Relaxed point defects in GaAl2P3 (P3m1)

Each is one defect in a periodic cell, named by the atoms that it adds and removes. Nearby atoms may have rearranged, and its site needn't be the most stable one. Unless it was free, the lattice is the bulk crystal's, which may come from another functional.

One interstitial P atom (Al18Ga9P28, charge -2, atomic moments summing to 0.5 μB), loosely relaxed in r2SCAN:
55
Lattice="5.8043 -3.3511 -9.4694 0 6.7023 -9.4694 5.8043 3.3511 9.4694" pbc="T T T"
P 5.787 3.363 -17.065
P 6.043 3.254 -14.569
Al 5.826 1.227 -12.702
Al 7.625 4.384 -12.727
Al 3.866 4.475 -12.613
P 5.799 1.126 -10.288
P 7.724 4.464 -10.303
P 3.848 4.48 -10.232
Ga 5.798 3.356 -9.487
Ga 7.744 6.682 -9.453
Ga 3.886 0.003 -9.45
Ga 7.711 0.001 -9.446
Ga 9.656 3.379 -9.449
P 3.909 -0.034 -7.072
P 7.701 -0.029 -7.072
P 1.943 3.361 -7.08
P 5.809 3.352 -7.128
P 9.683 3.404 -7.073
P 3.864 6.686 -7.08
P 7.798 6.684 -7.073
Al 5.809 -1.297 -6.261
Al 3.89 2.226 -6.319
Al 7.735 2.24 -6.324
Al 1.881 5.613 -6.312
Al 5.826 5.576 -6.319
Al 9.852 5.68 -6.257
P 3.897 2.249 -3.952
P 7.69 2.265 -3.959
P 5.812 5.554 -3.951
P 5.748 -0.936 -3.818
P 2.181 5.431 -3.767
P 9.518 5.545 -3.819
Al 9.618 1.14 -3.236
Al 1.945 1.16 -3.221
Al 5.765 7.788 -3.221
Al 5.782 1.21 -3.039
Al 4.018 4.381 -2.979
Al 7.665 4.443 -3.045
P 1.967 1.157 -0.881
P 9.593 1.161 -0.898
P 5.784 7.776 -0.88
P 5.8 1.158 -0.687
P 7.703 4.453 -0.691
P 3.914 4.444 -0.645
Ga 3.843 0.009 0.024
Ga 7.717 6.722 0.023
Ga 5.812 3.349 0.178
P 5.81 3.346 2.498
Al 3.838 2.218 3.172
Al 7.766 2.217 3.175
Al 5.8 5.616 3.171
P 3.805 2.214 5.527
P 7.721 2.242 5.537
P 5.786 5.633 5.527
Ga 5.768 3.376 9.091

One interstitial Ga atom (Al18Ga10P27, charge +3), relaxed in r2SCAN:
55
Lattice="5.8043 -3.3511 -9.4694 0 6.7023 -9.4694 5.8043 3.3511 9.4694" pbc="T T T"
P 5.802 3.348 -16.515
Al 7.632 4.404 -12.686
Al 5.79 1.12 -12.635
Al 3.867 4.456 -12.632
Ga 9.672 5.577 -10.995
P 5.825 1.098 -10.266
P 3.865 4.488 -10.261
P 7.72 4.462 -10.242
Ga 7.745 -0.007 -9.428
Ga 3.87 0.13 -9.403
Ga 2.046 3.283 -9.4
Ga 5.685 3.276 -9.403
Ga 3.868 6.706 -9.428
P 3.869 -0.004 -7.08
P 7.733 0 -7.075
P 5.804 3.345 -7.08
P 1.927 3.35 -7.079
P 3.869 6.691 -7.074
P 9.672 3.349 -7.047
P 7.735 6.7 -7.045
Al 5.802 -1.113 -6.304
Al 3.864 2.232 -6.293
Al 7.731 2.227 -6.305
Al 1.937 5.581 -6.305
Al 5.796 5.576 -6.306
Al 9.67 5.584 -6.292
P 5.778 -1.1 -3.941
P 3.87 2.231 -3.933
P 7.707 2.242 -3.941
P 1.935 5.548 -3.942
P 5.799 5.547 -3.942
P 9.67 5.582 -3.929
Al 1.946 1.122 -3.15
Al 9.672 1.233 -3.216
Al 3.866 4.452 -3.151
Al 7.743 4.468 -3.161
Al 5.907 7.756 -3.218
Al 5.79 1.121 -3.146
P 1.97 1.136 -0.786
P 5.766 1.134 -0.782
P 9.668 1.125 -0.775
P 3.866 4.422 -0.787
P 7.716 4.455 -0.789
P 5.806 7.816 -0.776
Ga 5.796 3.344 0.042
Ga 0.116 0.069 0.109
Ga 7.622 0.066 0.11
Ga 3.867 6.563 0.109
P 5.809 3.352 2.397
Al 3.867 2.23 3.066
Al 7.737 2.239 3.164
Al 5.805 5.578 3.166
P 7.766 2.252 5.527
P 5.835 5.595 5.53
P 3.87 2.23 5.562

One interstitial Ga atom (Al18Ga10P27, charge +1), loosely relaxed in r2SCAN:
55
Lattice="5.8043 -3.3511 -9.4694 0 6.7023 -9.4694 5.8043 3.3511 9.4694" pbc="T T T"
P 5.804 3.354 -16.598
Al 5.796 0.992 -12.72
Al 3.744 4.539 -12.73
Al 7.842 4.536 -12.716
Ga 5.787 3.357 -11.779
P 5.808 1.1 -10.266
P 3.865 4.471 -10.274
P 7.762 4.478 -10.261
Ga 5.823 3.348 -9.227
P 3.868 0.005 -7.131
P 7.748 -0.001 -7.127
P 9.682 3.345 -7.126
P 1.946 3.355 -7.131
P 3.871 6.694 -7.13
P 7.736 6.706 -7.129
P 5.815 3.349 -6.942
Al 5.803 -1.11 -6.373
Al 1.934 5.586 -6.366
Al 9.67 5.584 -6.376
Al 3.838 2.216 -6.305
Al 7.784 2.21 -6.301
Al 5.806 5.627 -6.304
P 5.792 -1.087 -4.005
P 1.951 5.574 -3.999
P 9.643 5.578 -4.008
P 3.857 2.235 -3.948
P 7.758 2.225 -3.942
P 5.799 5.602 -3.947
Al 1.937 1.126 -3.166
Al 5.8 1.132 -3.181
Al 9.673 1.119 -3.162
Al 3.87 4.469 -3.181
Al 7.723 4.465 -3.18
Al 5.799 7.818 -3.166
P 1.931 1.112 -0.81
P 5.802 1.118 -0.822
P 9.683 1.113 -0.81
P 3.869 4.468 -0.819
P 7.739 4.471 -0.821
P 5.807 7.83 -0.812
Ga 5.804 3.353 -0.053
Ga 3.874 0.016 -0.027
Ga 7.733 0.024 -0.019
Ga 1.96 3.341 -0.016
Ga 9.654 3.348 -0.022
Ga 3.894 6.686 -0.015
Ga 7.729 6.693 -0.028
P 5.804 3.352 2.298
Al 3.885 2.235 3.088
Al 7.726 2.245 3.082
Al 5.814 5.573 3.087
P 7.668 2.28 5.449
P 3.926 2.266 5.458
P 5.809 5.518 5.457
Ga 5.808 3.353 9.455

One interstitial Ga atom (Al18Ga10P27, charge +2, atomic moments summing to 0.6 μB), relaxed in r2SCAN:
55
Lattice="5.8043 -3.3511 -9.4694 0 6.7023 -9.4694 5.8043 3.3511 9.4694" pbc="T T T"
P 5.806 3.349 -16.518
Al 7.649 4.416 -12.677
Al 5.792 1.119 -12.625
Al 3.864 4.456 -12.621
Ga 9.679 5.58 -11.007
P 5.813 1.106 -10.26
P 3.865 4.478 -10.253
P 7.698 4.449 -10.227
Ga 7.732 -0.002 -9.444
Ga 3.86 0.095 -9.409
Ga 2.019 3.295 -9.402
Ga 5.714 3.303 -9.411
Ga 3.869 6.696 -9.439
P 3.868 0.003 -7.075
P 7.727 0.003 -7.092
P 1.942 3.342 -7.069
P 5.8 3.345 -7.077
P 3.867 6.687 -7.087
P 9.674 3.343 -7.048
P 7.736 6.701 -7.049
Al 5.8 -1.111 -6.305
Al 3.87 2.231 -6.282
Al 7.728 2.227 -6.304
Al 1.939 5.575 -6.305
Al 5.795 5.578 -6.305
Al 9.672 5.582 -6.294
P 5.778 -1.105 -3.939
P 3.874 2.229 -3.922
P 7.712 2.244 -3.938
P 1.937 5.552 -3.94
P 5.801 5.556 -3.939
P 9.669 5.582 -3.929
Al 9.67 1.211 -3.206
Al 5.88 7.771 -3.205
Al 1.943 1.118 -3.144
Al 5.796 1.118 -3.138
Al 3.869 4.455 -3.142
Al 7.741 4.471 -3.148
P 1.965 1.131 -0.782
P 5.771 1.131 -0.774
P 9.665 1.155 -0.76
P 3.868 4.428 -0.78
P 7.726 4.459 -0.779
P 5.837 7.794 -0.761
Ga 5.804 3.348 0.031
Ga 0.098 0.055 0.095
Ga 7.637 0.057 0.099
Ga 3.869 6.583 0.097
P 5.811 3.354 2.383
Al 3.862 2.232 3.06
Al 7.737 2.24 3.164
Al 5.811 5.579 3.166
P 3.861 2.232 5.498
P 7.759 2.246 5.531
P 5.83 5.593 5.531

One interstitial Al atom (Al19Ga9P27, charge +3), relaxed in r2SCAN:
55
Lattice="5.8043 -3.3511 -9.4694 0 6.7023 -9.4694 5.8043 3.3511 9.4694" pbc="T T T"
P 5.805 3.331 -16.545
Al 5.792 1.103 -12.655
Al 3.866 4.437 -12.658
Al 7.632 4.386 -12.71
Al 9.679 5.561 -11.019
P 5.826 1.081 -10.286
P 7.734 4.448 -10.272
P 3.868 4.474 -10.288
Ga 3.869 6.688 -9.45
Ga 3.871 0.103 -9.433
Ga 2.044 3.27 -9.433
Ga 5.697 3.267 -9.438
P 3.869 -0.023 -7.109
P 7.733 -0.02 -7.099
P 1.927 3.332 -7.109
P 5.807 3.329 -7.111
P 9.672 3.33 -7.073
P 3.869 6.675 -7.097
P 7.734 6.68 -7.077
Al 5.801 -1.131 -6.331
Al 3.866 2.215 -6.328
Al 7.731 2.208 -6.332
Al 1.939 5.561 -6.332
Al 5.795 5.557 -6.332
Al 9.67 5.566 -6.323
P 5.778 -1.119 -3.966
P 3.87 2.211 -3.966
P 7.708 2.226 -3.967
P 1.936 5.531 -3.967
P 5.798 5.529 -3.968
P 9.672 5.563 -3.959
Al 1.946 1.106 -3.175
Al 5.79 1.103 -3.172
Al 9.672 1.216 -3.245
Al 3.865 4.43 -3.177
Al 7.744 4.453 -3.184
Al 5.909 7.737 -3.247
P 1.967 1.114 -0.81
P 5.77 1.112 -0.806
P 9.666 1.095 -0.808
P 3.867 4.408 -0.812
P 7.715 4.436 -0.813
P 5.799 7.796 -0.809
Ga 1.942 3.325 0.017
Ga 5.796 3.324 0.016
Ga 0.112 0.046 0.08
Ga 7.626 0.042 0.079
Ga 3.871 6.548 0.082
P 5.81 3.33 2.371
Al 3.868 2.213 3.056
Al 7.739 2.218 3.135
Al 5.806 5.558 3.137
P 7.766 2.236 5.5
P 5.833 5.579 5.502
P 3.869 2.21 5.553

P in place of one Ga atom (Al18Ga8P28, charge +1, atomic moments summing to 0.5 μB), loosely relaxed in r2SCAN:
54
Lattice="5.8043 -3.3511 -9.4694 0 6.7023 -9.4694 5.8043 3.3511 9.4694" pbc="T T T"
P 5.852 3.335 -16.6
Al 5.802 1.121 -12.636
Al 3.873 4.462 -12.638
Al 7.735 4.465 -12.637
P 5.793 1.133 -10.265
P 3.882 4.453 -10.268
P 7.73 4.472 -10.266
Ga 3.864 0.043 -9.461
Ga 9.644 3.36 -9.451
Ga 7.717 6.692 -9.463
P 11.581 6.678 -9.455
Ga 7.699 0.018 -9.444
Ga 1.979 3.34 -9.445
Ga 5.808 3.355 -9.447
Ga 3.873 6.656 -9.442
P 3.873 -0.005 -7.103
P 7.749 0.004 -7.094
P 1.944 3.335 -7.092
P 9.675 3.342 -7.099
P 5.795 3.352 -7.081
P 3.888 6.703 -7.091
P 7.747 6.702 -7.105
Al 5.813 -1.101 -6.336
Al 3.867 2.219 -6.292
Al 7.728 2.241 -6.314
Al 1.98 5.56 -6.317
Al 5.817 5.586 -6.299
Al 9.67 5.573 -6.343
P 5.803 -1.131 -3.966
P 1.931 5.585 -3.951
P 9.683 5.589 -3.971
P 3.839 2.219 -3.909
P 7.717 2.24 -3.947
P 5.797 5.596 -3.921
Al 1.884 1.088 -3.166
Al 5.79 1.106 -3.167
Al 9.657 1.129 -3.19
Al 3.859 4.465 -3.158
Al 7.741 4.476 -3.17
Al 5.803 7.847 -3.172
P 5.781 1.115 -0.797
P 9.645 1.161 -0.816
P 3.857 4.461 -0.791
P 7.724 4.473 -0.8
P 5.845 7.853 -0.767
P 1.852 1.048 -0.748
Ga 5.797 3.348 -0.002
P 5.81 3.347 2.36
Al 7.74 2.233 3.141
Al 5.805 5.576 3.145
Al 3.88 2.237 3.15
P 3.863 2.241 5.523
P 7.744 2.223 5.514
P 5.791 5.59 5.516

Ga in place of one P atom (Al18Ga10P26, charge -2), relaxed in r2SCAN:
54
Lattice="5.8043 -3.3511 -9.4694 0 6.7023 -9.4694 5.8043 3.3511 9.4694" pbc="T T T"
P 5.8 3.344 -16.581
Al 7.736 4.47 -12.687
Al 5.82 1.131 -12.605
Al 3.883 4.477 -12.61
Ga 7.754 4.466 -10.32
P 5.792 1.137 -10.243
P 3.862 4.456 -10.249
Ga 3.891 -0.007 -9.51
Ga 7.737 0.025 -9.486
Ga 5.857 3.396 -9.469
Ga 9.632 3.372 -9.462
Ga 7.725 6.641 -9.465
Ga 11.578 6.687 -9.486
P 3.86 0.008 -7.127
P 7.744 0.008 -7.111
P 1.941 3.333 -7.125
P 5.788 3.336 -7.066
P 9.704 3.335 -7.064
P 3.882 6.698 -7.116
P 7.744 6.728 -7.064
Al 5.788 -1.107 -6.355
Al 1.939 5.563 -6.354
Al 3.871 2.231 -6.301
Al 7.743 2.246 -6.314
Al 5.817 5.578 -6.313
Al 9.666 5.577 -6.315
P 5.786 -1.105 -4.009
P 1.938 5.565 -4.007
P 3.861 2.231 -3.924
P 7.74 2.224 -3.938
P 5.799 5.589 -3.936
P 9.683 5.59 -3.939
Al 7.74 4.468 -3.163
Al 1.931 1.117 -3.121
Al 5.802 1.103 -3.142
Al 9.67 1.097 -3.135
Al 3.857 4.477 -3.138
Al 5.787 7.826 -3.136
P 1.92 1.119 -0.766
P 5.81 1.134 -0.78
P 9.647 1.123 -0.772
P 3.89 4.467 -0.775
P 7.744 4.466 -0.807
P 5.813 7.797 -0.772
Ga 3.877 -0.004 -0.023
Ga 5.802 3.346 -0.034
Ga 7.746 6.711 -0.034
P 5.826 3.359 2.343
Al 3.893 2.245 3.115
Al 7.744 2.237 3.172
Al 5.813 5.582 3.176
P 3.888 2.243 5.462
P 7.738 2.241 5.549
P 5.81 5.583 5.551

Ga in place of one P atom (Al18Ga10P26, charge -1, atomic moments summing to 0.5 μB), relaxed in r2SCAN:
54
Lattice="5.8043 -3.3511 -9.4694 0 6.7023 -9.4694 5.8043 3.3511 9.4694" pbc="T T T"
P 5.799 3.351 -16.575
Al 7.822 4.406 -12.702
Al 5.806 1.121 -12.606
Al 3.891 4.466 -12.609
Ga 7.703 4.489 -10.262
P 5.776 1.128 -10.243
P 3.847 4.461 -10.247
Ga 3.885 -0.008 -9.483
Ga 7.714 0.02 -9.476
Ga 5.802 3.368 -9.45
Ga 7.738 6.689 -9.424
P 3.87 0.003 -7.102
P 7.738 0.008 -7.106
P 1.925 3.336 -7.123
P 5.767 3.344 -7.064
P 9.656 3.366 -7.13
P 3.872 6.703 -7.119
P 7.73 6.747 -7.05
Al 1.935 5.568 -6.359
Al 5.803 -1.115 -6.315
Al 3.856 2.227 -6.299
Al 7.721 2.247 -6.328
Al 5.806 5.586 -6.313
Al 9.657 5.597 -6.323
P 7.744 2.228 -3.951
P 1.944 5.529 -4.004
P 5.839 -1.14 -3.942
P 3.872 2.205 -3.929
P 5.805 5.583 -3.935
P 9.682 5.584 -3.948
Al 3.873 4.446 -3.163
Al 7.745 4.464 -3.162
Al 5.822 7.825 -3.163
Al 1.925 1.124 -3.134
Al 5.82 1.095 -3.14
Al 9.667 1.108 -3.135
P 1.917 1.129 -0.776
P 5.807 1.135 -0.777
P 9.65 1.135 -0.77
P 3.87 4.447 -0.797
P 7.743 4.467 -0.8
P 5.832 7.833 -0.799
Ga 3.933 6.681 -0.061
Ga 3.87 0.002 -0.024
Ga 11.582 0.014 -0.007
Ga 5.811 3.351 -0.021
Ga 7.743 6.7 -0.021
P 5.811 3.37 2.347
Al 3.884 2.244 3.115
Al 5.783 5.6 3.146
Al 7.739 2.26 3.175
P 3.913 2.246 5.473
P 7.762 2.249 5.543
P 5.795 5.587 5.528

Al in place of one P atom (Al19Ga9P26, charge -1, atomic moments summing to 0.5 μB), loosely relaxed in r2SCAN:
54
Lattice="5.8043 -3.3511 -9.4694 0 6.7023 -9.4694 5.8043 3.3511 9.4694" pbc="T T T"
P 5.798 3.351 -16.576
Al 7.817 4.411 -12.769
Al 5.804 1.122 -12.604
Al 3.889 4.466 -12.608
Al 7.723 4.483 -10.264
P 5.772 1.128 -10.241
P 3.848 4.459 -10.247
Ga 3.883 -0.006 -9.487
Ga 7.711 0.021 -9.475
Ga 5.791 3.364 -9.434
Ga 7.737 6.708 -9.407
P 3.865 0.005 -7.107
P 7.738 0.008 -7.108
P 1.926 3.33 -7.127
P 5.763 3.342 -7.054
P 9.66 3.362 -7.117
P 3.872 6.703 -7.121
P 7.731 6.752 -7.038
Al 1.934 5.561 -6.371
Al 5.797 -1.112 -6.326
Al 3.853 2.225 -6.293
Al 7.719 2.244 -6.325
Al 5.805 5.586 -6.311
Al 9.658 5.599 -6.321
P 5.827 -1.134 -3.958
P 1.94 5.519 -4.019
P 3.869 2.206 -3.923
P 7.742 2.229 -3.95
P 5.802 5.584 -3.934
P 9.68 5.585 -3.947
Al 3.871 4.45 -3.162
Al 7.742 4.465 -3.162
Al 5.818 7.825 -3.163
Al 1.925 1.124 -3.126
Al 5.819 1.096 -3.139
Al 9.665 1.11 -3.134
P 1.917 1.128 -0.77
P 5.808 1.135 -0.776
P 9.65 1.139 -0.769
P 3.872 4.441 -0.796
P 7.74 4.468 -0.802
P 5.837 7.833 -0.797
Ga 3.871 0 -0.024
Ga 11.58 0.014 -0.005
Ga 5.813 3.348 -0.023
Ga 3.97 6.657 -0.033
Ga 7.747 6.7 -0.024
P 5.815 3.373 2.343
Al 3.889 2.247 3.103
Al 7.738 2.263 3.181
Al 5.786 5.598 3.155
P 3.921 2.255 5.457
P 7.759 2.251 5.549
P 5.798 5.586 5.535

P in place of one Ga atom (Al48Ga23P73, charge +2), relaxed in r2SCAN:
144
Lattice="5.8043 10.0534 -9.4694 5.8043 10.0534 9.4694 11.6086 -6.7023 -9.4694" pbc="T T T"
P 17.411 3.351 -16.708
Al 15.434 2.21 -15.813
Al 17.412 5.635 -15.812
P 13.548 -1.114 -13.413
P 15.5 2.244 -13.448
P 13.541 5.586 -13.41
P 17.415 5.56 -13.447
P 19.347 8.93 -13.413
Al 13.55 1.127 -12.643
Al 11.607 4.471 -12.622
Al 15.474 4.471 -12.632
Al 9.688 7.811 -12.63
Al 13.541 7.82 -12.622
Al 17.408 7.809 -12.643
P 11.609 -2.208 -10.268
P 13.556 1.124 -10.272
P 11.61 4.464 -10.256
P 15.481 4.466 -10.267
P 9.692 7.808 -10.256
P 13.547 7.818 -10.256
P 17.413 7.804 -10.272
P 19.327 11.154 -10.269
Ga 11.612 0.04 -9.47
Ga 9.671 3.37 -9.457
Ga 13.551 3.354 -9.466
Ga 11.637 6.688 -9.451
Ga 15.481 6.697 -9.466
Ga 19.349 6.708 -9.465
Ga 13.528 10.048 -9.457
Ga 17.383 10.033 -9.47
Ga 13.515 -3.303 -9.433
Ga 7.788 6.714 -9.427
Ga 9.69 10.006 -9.427
Ga 21.229 10.056 -9.433
P 9.661 -3.345 -7.091
P 7.734 -0.003 -7.096
P 11.608 0.004 -7.107
P 5.793 3.338 -7.082
P 9.664 3.35 -7.093
P 13.538 3.351 -7.099
P 7.738 6.687 -7.082
P 11.616 6.697 -7.083
P 15.475 6.706 -7.099
P 9.684 10.061 -7.081
P 13.539 10.061 -7.094
P 17.409 10.051 -7.107
P 11.613 13.42 -7.082
P 15.478 13.41 -7.097
P 19.335 13.412 -7.092
Al 9.672 -1.096 -6.31
Al 13.541 -1.095 -6.312
Al 7.735 2.228 -6.308
Al 11.604 2.237 -6.319
Al 15.475 2.237 -6.341
Al 5.802 5.562 -6.298
Al 9.691 5.572 -6.299
Al 13.558 5.577 -6.301
Al 17.409 5.587 -6.341
Al 7.779 8.913 -6.337
Al 11.628 8.928 -6.3
Al 15.473 8.939 -6.32
Al 19.328 8.927 -6.312
Al 9.694 12.301 -6.298
Al 13.547 12.294 -6.309
Al 17.394 12.28 -6.311
P 15.463 2.226 -3.957
P 17.412 5.603 -3.958
P 7.722 8.946 -3.971
P 5.804 -1.113 -3.938
P 9.671 -1.122 -3.944
P 3.843 2.219 -3.906
P 7.73 2.226 -3.937
P 11.598 2.238 -3.945
P 5.801 5.577 -3.932
P 9.672 5.582 -3.932
P 13.566 5.572 -3.908
P 11.611 8.939 -3.932
P 15.47 8.943 -3.946
P 9.68 12.294 -3.932
P 13.546 12.299 -3.938
P 17.415 12.292 -3.945
P 15.474 15.636 -3.938
P 11.608 15.668 -3.907
Al 9.668 1.112 -3.156
Al 13.522 1.11 -3.17
Al 15.517 4.447 -3.19
Al 3.863 4.463 -3.153
Al 11.612 4.465 -3.153
Al 5.804 7.813 -3.16
Al 9.671 7.821 -3.164
Al 13.548 7.818 -3.153
Al 17.408 7.842 -3.17
Al 7.745 11.174 -3.16
Al 15.48 11.179 -3.157
Al 9.675 14.53 -3.153
Al 5.797 1.114 -3.147
Al 7.74 4.458 -3.149
Al 11.619 11.176 -3.149
Al 13.542 14.53 -3.148
P 5.77 1.122 -0.778
P 9.656 1.113 -0.791
P 3.863 4.443 -0.786
P 7.746 4.462 -0.783
P 11.637 4.466 -0.787
P 5.805 7.811 -0.794
P 9.669 7.82 -0.794
P 13.56 7.794 -0.786
P 7.745 11.171 -0.794
P 11.618 11.164 -0.783
P 15.471 11.188 -0.791
P 9.691 14.537 -0.786
P 13.521 14.548 -0.779
P 1.841 1.067 -0.745
P 15.57 4.416 -0.747
P 11.606 17.976 -0.744
Ga 9.685 3.342 0.01
Ga 13.527 3.3 0.034
Ga 5.812 3.356 0.021
Ga 3.867 6.699 0.005
Ga 7.741 6.698 0.003
Ga 11.608 6.704 0
Ga 15.516 6.744 0.036
Ga 5.806 10.054 -0.003
Ga 9.679 10.054 0.003
Ga 13.559 10.051 0.012
Ga 11.61 13.398 0.021
P 1.947 3.358 2.381
P 3.87 6.7 2.372
P 7.742 6.702 2.371
P 11.601 6.707 2.363
P 5.805 10.052 2.366
P 9.675 10.05 2.371
P 7.741 13.404 2.371
P 9.674 16.74 2.382
Al 7.741 8.936 3.134
Al 5.808 5.606 3.17
Al 9.673 5.588 3.157
Al 13.522 5.598 3.164
Al 11.606 8.936 3.158
Al 9.658 12.274 3.171
P 7.749 8.93 5.519
Al 5.802 7.867 6.284
Al 7.697 11.149 6.284
P 5.804 10.055 9.456

P in place of one Al atom (Al47Ga24P73, charge +2), relaxed in r2SCAN:
144
Lattice="5.8043 10.0534 -9.4694 5.8043 10.0534 9.4694 11.6086 -6.7023 -9.4694" pbc="T T T"
P 17.41 3.467 -16.532
Al 15.432 2.252 -15.754
Al 13.539 5.536 -15.756
P 17.41 5.586 -15.785
P 17.412 5.584 -13.538
P 15.476 2.217 -13.403
P 13.529 5.591 -13.406
P 19.36 8.945 -13.403
Al 15.433 4.442 -12.655
Al 17.413 7.869 -12.655
Al 13.525 1.105 -12.625
Al 11.59 4.46 -12.622
Al 13.527 7.828 -12.616
P 11.607 -2.219 -10.272
P 13.546 1.118 -10.262
P 11.607 4.467 -10.259
P 15.499 4.475 -10.291
P 9.678 7.817 -10.259
P 13.539 7.82 -10.255
P 17.416 7.796 -10.291
P 19.347 11.165 -10.262
Ga 13.504 -3.37 -9.511
Ga 11.605 0.021 -9.484
Ga 15.471 -0.003 -9.463
Ga 9.672 3.362 -9.462
Ga 13.548 3.358 -9.489
Ga 7.747 6.712 -9.458
Ga 11.611 6.7 -9.461
Ga 15.476 6.704 -9.48
Ga 9.691 10.044 -9.472
Ga 17.411 10.047 -9.489
Ga 13.547 10.053 -9.461
Ga 21.284 10.064 -9.463
P 9.775 -3.41 -7.069
P 13.438 -3.41 -7.064
P 7.76 -0.031 -7.097
P 11.607 0.02 -7.116
P 5.811 3.349 -7.091
P 9.666 3.365 -7.098
P 13.55 3.355 -7.119
P 7.714 6.737 -7.09
P 11.604 6.702 -7.096
P 15.48 6.7 -7.115
P 9.681 10.048 -7.101
P 17.413 10.045 -7.119
P 13.54 10.055 -7.096
P 15.462 13.402 -7.098
P 19.33 13.393 -7.116
Al 9.714 -1.09 -6.286
Al 13.503 -1.087 -6.284
Al 7.749 2.225 -6.313
Al 15.47 2.225 -6.326
Al 11.609 2.263 -6.321
Al 5.802 5.584 -6.299
Al 9.663 5.604 -6.311
Al 13.546 5.587 -6.327
Al 17.414 5.584 -6.331
Al 11.623 8.928 -6.301
Al 15.478 8.933 -6.327
Al 19.35 8.947 -6.325
Al 7.777 8.956 -6.275
Al 9.675 12.244 -6.274
Al 13.522 12.287 -6.311
Al 17.389 12.272 -6.321
P 15.479 2.236 -3.953
P 13.542 5.585 -3.952
P 17.411 5.585 -3.956
P 15.477 8.936 -3.952
P 19.345 8.933 -3.953
P 5.797 -1.114 -3.944
P 9.662 -1.11 -3.936
P 3.865 2.235 -3.946
P 7.737 2.233 -3.944
P 11.61 2.239 -3.949
P 5.79 5.573 -3.926
P 9.666 5.581 -3.941
P 7.737 8.918 -3.923
P 11.62 8.928 -3.926
P 9.687 12.296 -3.923
P 13.542 12.294 -3.941
P 17.408 12.283 -3.949
P 15.476 15.64 -3.944
P 11.61 15.655 -3.927
Al 5.8 1.12 -3.157
Al 9.673 1.136 -3.152
Al 13.545 1.138 -3.156
Al 11.608 4.472 -3.159
Al 15.476 4.471 -3.18
Al 17.409 7.819 -3.18
Al 7.782 11.144 -3.178
Al 15.474 11.169 -3.16
Al 3.85 4.458 -3.141
Al 7.733 4.464 -3.147
Al 5.799 7.798 -3.135
Al 9.691 7.805 -3.142
Al 13.561 7.809 -3.146
Al 11.628 11.162 -3.142
Al 9.69 14.535 -3.135
Al 13.543 14.528 -3.148
P 1.946 1.109 -0.794
P 5.808 1.113 -0.788
P 9.673 1.115 -0.789
P 3.851 4.455 -0.756
P 7.727 4.462 -0.781
P 11.596 4.464 -0.791
P 15.463 4.46 -0.802
P 5.804 7.805 -0.775
P 9.681 7.811 -0.78
P 13.559 7.81 -0.761
P 7.725 11.176 -0.814
P 11.618 11.167 -0.779
P 15.475 11.182 -0.792
P 9.684 14.527 -0.774
P 13.541 14.533 -0.781
P 11.611 17.894 -0.757
Ga 5.8 3.341 0.012
Ga 9.664 3.348 0.007
Ga 13.523 3.345 -0.015
Ga 17.41 3.395 -0.04
Ga 7.746 6.694 0.014
Ga 11.616 6.692 0.007
Ga 15.513 6.683 -0.047
Ga 5.806 10.045 -0.005
Ga 9.677 10.052 -0.013
Ga 13.557 10.054 0.007
Ga 7.747 13.407 -0.005
Ga 11.62 13.404 0.014
P 5.761 3.352 2.379
P 3.85 6.67 2.373
P 7.741 6.696 2.378
P 11.644 6.698 2.372
P 5.801 10.044 2.359
P 9.675 10.051 2.356
P 7.745 13.41 2.359
P 9.691 16.785 2.373
Al 7.74 8.935 3.147
Al 9.675 12.286 3.148
Al 5.803 5.587 3.17
Al 9.685 5.582 3.155
Al 11.609 8.935 3.154
P 7.734 8.939 5.523
Al 5.803 7.84 6.328
Al 9.667 7.821 6.312
Al 7.737 11.172 6.296
